Relaxed point defects in SrAl3 (P63/mmc)

Each is one defect in a periodic cell, named by the atoms that it adds and removes. Nearby atoms may have rearranged, and its site needn't be the most stable one. Unless it was free, the lattice is the bulk crystal's, which may come from another functional.

One interstitial N atom (Al54NSr18), relaxed in r2SCAN with the lattice free:
73
Lattice="-0.0375 -10.0332 0 8.7077 -4.9841 0 0 0 18.1203" pbc="T T T"
Al 2.899 -5 0.002
Sr 2.872 -11.682 0.694
Sr -0.016 -6.683 0.679
Sr 5.807 -6.667 0.694
Al 7.206 -14.171 2.364
Al 5.781 -11.702 2.364
Al 1.45 -9.172 2.372
Al 4.316 -9.158 2.362
Al 7.269 -9.154 2.372
Al 2.895 -6.698 2.357
Al 1.427 -4.155 2.357
Al 4.372 -4.15 2.371
Al 0.007 -1.694 2.362
Al 5.775 -13.351 4.536
Sr 2.877 -11.68 4.536
Sr 8.682 -11.673 4.536
Al 5.781 -10.009 4.536
Al 2.897 -8.324 4.536
Sr 5.811 -6.664 4.536
Al 2.885 -5.008 4.536
Al 0.02 -3.341 4.536
Al 0.002 0 4.536
Al 7.206 -14.171 6.708
Al 5.781 -11.702 6.708
Al 1.45 -9.172 6.7
Al 4.316 -9.158 6.71
Al 7.269 -9.154 6.7
Al 2.895 -6.698 6.715
Al 1.427 -4.155 6.715
Al 4.372 -4.15 6.701
Al 0.007 -1.694 6.71
Sr 2.872 -11.682 8.377
Sr -0.016 -6.683 8.392
Sr 5.807 -6.667 8.377
Al 5.775 -10.015 9.078
Al 2.899 -5 9.07
Al 8.702 -4.986 9.078
Sr 5.769 -13.355 9.709
Sr 2.874 -8.341 9.763
Sr -0.006 -3.351 9.763
Al 8.661 -13.333 11.384
Al 4.309 -10.878 11.419
Al 7.234 -10.861 11.384
Al 5.783 -8.312 11.43
Al 4.378 -5.846 11.375
Al 7.222 -5.824 11.419
Al 2.906 -3.296 11.375
Al 1.473 -0.847 11.43
Al 1.432 -5.847 11.542
Sr 5.785 -13.346 13.596
Al 8.528 -11.762 13.596
Al 2.89 -11.7 13.596
Al 5.78 -10.016 13.596
Sr 2.839 -8.273 13.596
Al 5.8 -6.643 13.596
N 1.44 -5.843 13.596
Al 8.703 -4.982 13.596
Al 3.057 -4.909 13.596
Sr 0.035 -3.416 13.596
Al 1.432 -5.847 15.651
Al 8.661 -13.333 15.808
Al 4.309 -10.878 15.774
Al 7.234 -10.861 15.808
Al 5.783 -8.312 15.763
Al 4.378 -5.846 15.818
Al 7.222 -5.824 15.774
Al 2.906 -3.296 15.818
Al 1.473 -0.847 15.763
Sr 2.874 -8.341 17.429
Sr -0.006 -3.351 17.429
Sr 5.769 -13.355 17.483
Al 5.775 -10.015 18.115
Al 8.702 -4.986 18.115
